Relaxed surfaces of SrCaSn2O6 (Pmmn)

Miller indices refer to the conventional cell with roughly a = 3.2 Å, b = 7.6 Å, c = 10.4 Å. A slab's termination, or an adsorbate's site, needn't be the most stable one. Unless it was free, the lattice is the bulk crystal's, which may come from another functional.

A (103) slab (10 Ca, 60 O, 20 Sn and 10 Sr atoms), relaxed in r2SCAN:
100
Lattice="7.6204 0 0 0 14.1916 0 0 0 25.939" pbc="T T F"
O 1.905 3.611 7.535
O 1.905 10.926 7.556
Sr 1.905 8.411 7.662
Ca 1.905 1.198 7.842
O 0.351 6.229 8.064
O 3.459 6.229 8.064
O 0.38 13.483 8.173
O 3.43 13.483 8.173
Sn 0.086 4.241 8.294
Sn 3.725 4.241 8.294
O 5.715 4.743 8.341
Sr 5.715 7.372 8.421
Sn 0.099 11.515 8.382
Sn 3.711 11.515 8.382
Ca 5.715 0.262 8.512
O 4.107 2.182 8.508
O 7.323 2.182 8.508
O 4.116 9.464 8.525
O 7.314 9.464 8.525
O 5.715 12.041 8.541
O 1.905 1.553 10.108
Sr 1.905 6.345 10.078
O 1.905 8.812 10.086
Ca 1.905 13.438 10.176
O 0.388 4.179 10.336
O 3.422 4.179 10.336
O 0.418 11.411 10.415
O 3.392 11.411 10.415
Sn 3.825 2.105 10.598
Sn 7.605 2.105 10.598
Sn 3.811 9.353 10.632
Sn 7.619 9.353 10.632
O 4.228 0.082 10.897
O 7.203 0.082 10.897
O 4.224 7.329 10.898
O 7.207 7.329 10.898
O 5.715 2.744 11.033
Sr 5.715 5.254 11.036
O 5.715 9.997 11.107
Ca 5.715 12.338 11.053
Sr 1.905 4.203 12.452
O 1.905 6.701 12.497
Ca 1.905 11.301 12.501
O 1.905 13.64 12.464
O 0.394 2.095 12.681
O 3.416 2.095 12.681
O 0.409 9.327 12.703
O 3.401 9.327 12.703
Sn 3.817 0.039 12.961
Sn 7.614 0.039 12.961
Sn 0.007 7.284 12.979
Sn 3.803 7.284 12.979
O 4.22 12.189 13.236
O 7.211 12.189 13.236
O 4.205 5.228 13.258
O 7.226 5.228 13.258
O 5.715 0.623 13.442
Ca 5.715 10.214 13.438
Sr 5.715 3.12 13.487
O 5.715 7.875 13.475
O 1.905 11.518 14.832
Sr 1.905 2.07 14.903
O 1.905 4.579 14.906
Ca 1.905 9.177 14.886
O 0.418 7.242 15.042
O 3.392 7.242 15.042
O 0.413 14.186 15.041
O 3.397 14.186 15.041
Sn 0.015 5.218 15.341
Sn 3.795 5.218 15.341
Sn 0.001 12.162 15.307
Sn 3.809 12.162 15.307
O 4.228 10.104 15.524
O 7.202 10.104 15.524
O 4.198 3.144 15.603
O 7.232 3.144 15.603
O 5.715 5.77 15.831
Ca 5.715 8.077 15.763
Sr 5.715 0.978 15.861
O 5.715 12.703 15.853
O 0.297 5.142 17.431
O 3.513 5.142 17.431
Ca 1.905 7.062 17.427
O 1.905 9.474 17.398
O 0.306 12.052 17.414
O 3.504 12.052 17.414
Sr 1.905 14.143 17.518
O 1.905 2.581 17.598
Sn 3.896 3.082 17.645
Sn 7.535 3.082 17.645
Sn 3.91 10 17.557
Sn 7.521 10 17.557
O 4.19 8.032 17.766
O 7.24 8.032 17.766
O 4.161 1.095 17.875
O 7.27 1.095 17.875
Ca 5.715 6.125 18.097
Sr 5.715 13.104 18.278
O 5.715 3.713 18.404
O 5.715 10.589 18.383

A (102) slab (8 Ca, 48 O, 16 Sn and 8 Sr atoms), relaxed in r2SCAN:
80
Lattice="7.6204 0 0 0 12.3122 0 0 0 26.2901" pbc="T T F"
O 0.234 7.183 7.808
O 3.576 7.183 7.808
O 1.905 4.599 7.88
Sr 5.715 8.176 7.912
Sn 0.094 5.352 8.511
Sn 3.716 5.352 8.511
O 5.715 5.813 8.539
Ca 1.905 2.381 8.653
O 1.905 10.527 9.059
O 4.117 3.435 9.153
O 7.313 3.435 9.153
O 0.373 0.73 9.307
O 3.437 0.73 9.307
Sr 1.905 8.114 9.335
Ca 5.715 1.691 9.362
Sn 0.105 11.154 9.816
Sn 3.705 11.154 9.816
O 5.715 11.662 9.772
O 4.181 9.17 10.236
O 7.249 9.17 10.236
O 0.371 5.777 10.502
O 3.439 5.777 10.502
O 1.905 3.212 10.838
Sr 5.715 6.957 10.964
Sn 3.829 3.826 11.212
Sn 7.602 3.826 11.212
Ca 1.905 0.994 11.36
O 5.715 4.53 11.536
O 0.424 11.374 11.831
O 3.386 11.374 11.831
O 4.223 1.922 11.924
O 7.208 1.922 11.924
O 1.905 8.744 11.87
Ca 5.715 0.092 12.298
Sn 0.018 9.379 12.343
Sn 3.792 9.379 12.343
Sr 1.905 6.324 12.402
O 5.715 10.075 12.682
O 4.207 7.444 13.029
O 7.223 7.444 13.029
O 0.397 4.234 13.261
O 3.413 4.234 13.261
O 1.905 1.603 13.609
Sn 3.829 2.299 13.947
Sn 7.602 2.299 13.947
Sr 5.715 5.354 13.888
Ca 1.905 11.586 13.992
O 5.715 2.934 14.42
O 0.412 9.756 14.366
O 3.398 9.756 14.366
O 4.234 0.304 14.46
O 7.196 0.304 14.46
O 1.905 7.148 14.754
Ca 5.715 10.685 14.93
Sn 0.019 7.852 15.078
Sn 3.791 7.852 15.078
Sr 1.905 4.721 15.326
O 5.715 8.466 15.452
O 4.181 5.901 15.788
O 7.25 5.901 15.788
O 0.371 2.508 16.054
O 3.439 2.508 16.054
O 1.905 0.016 16.518
Sn 3.915 0.524 16.474
Sn 7.516 0.524 16.474
Ca 1.905 9.987 16.928
Sr 5.715 3.564 16.955
O 4.184 10.948 16.983
O 7.247 10.948 16.983
O 0.307 8.243 17.137
O 3.503 8.243 17.137
O 5.715 1.151 17.231
Ca 5.715 9.297 17.638
O 1.905 5.865 17.751
Sn 3.904 6.326 17.779
Sn 7.527 6.326 17.779
Sr 1.905 3.502 18.378
O 5.715 7.079 18.41
O 4.044 4.495 18.482
O 7.386 4.495 18.482

A (011) slab (4 Ca, 24 O, 8 Sn and 4 Sr atoms), relaxed in r2SCAN:
40
Lattice="3.1563 0 0 0 13.0312 0 0 0 26.9942" pbc="T T F"
O 2.367 9.413 7.687
O 0.789 12.192 7.925
O 2.367 5.576 8.231
Sr 0.789 8.008 8.525
Sn 2.367 11.113 8.676
O 2.367 2.999 8.896
Sn 0.789 4.426 8.884
Ca 0.789 1.049 9.161
O 0.789 10.263 9.927
O 2.367 12.85 10.131
O 2.367 7.415 10.68
O 0.789 4.779 10.844
O 0.789 1.731 11.587
Sn 0.789 6.679 11.812
Sr 2.367 10.039 11.84
Sn 2.367 0.338 12.082
Ca 2.367 3.541 12.106
O 0.789 12.073 12.533
O 0.789 8.369 12.934
O 2.367 5.799 12.959
O 0.789 3.451 14.035
O 2.367 0.882 14.06
O 2.367 10.208 14.461
Ca 0.789 5.71 14.889
Sn 0.789 8.913 14.913
Sn 2.367 2.571 15.182
Sr 0.789 12.243 15.154
O 2.367 7.519 15.407
O 2.367 4.471 16.15
O 0.789 1.835 16.314
O 0.789 9.432 16.863
O 2.367 12.019 17.068
Ca 2.367 8.201 17.833
Sn 2.367 4.824 18.11
O 0.789 6.251 18.099
Sn 0.789 11.169 18.318
Sr 2.367 1.242 18.469
O 0.789 3.674 18.763
O 2.367 10.09 19.069
O 0.789 12.869 19.307
